Relaxed structures: P63/mmc Re(0001) on P63/mmc Tc(0001)

1 cell of Re(0001) on 1 of Tc(0001), with [1-210] along [11-20]; the film is strained by −0.6% and −0.6% in the plane and +0.4% along its normal. The learned potential PET-MAD placed the film on the substrate, for up to three pairs of terminations. DFT then relaxed up to 6 Å on each side of the interface, with the rest of the substrate held and the rest of the film rigid, and the same atoms of each slab alone.

The interface (Re6Tc6), relaxed in r2SCAN+rVV10:
12
Lattice="2.7333 0 0 -1.3667 2.3671 0 0 0 38.4" pbc="T T F"
Tc 0.005 1.581 7.13
Tc 1.372 0.795 9.227
Tc 0.001 1.576 11.435
Tc 1.372 0.786 13.561
Tc 0.002 1.575 15.808
Tc 1.359 0.792 17.934
Re -0.004 1.578 20.2
Re 1.359 0.791 22.39
Re 0.008 1.57 24.672
Re 1.376 0.781 26.857
Re 0.009 1.57 29.123
Re 1.375 0.781 31.256

The strained slab of P63/mmc Re(0001) alone (Re6), relaxed in r2SCAN+rVV10:
6
Lattice="2.7333 0 0 -1.3667 2.3671 0 0 0 25.6" pbc="T T F"
Re -0.016 1.586 7.329
Re 1.352 0.795 9.425
Re -0.008 1.58 11.744
Re 1.364 0.788 13.913
Re -0.003 1.577 16.179
Re 1.363 0.789 18.313
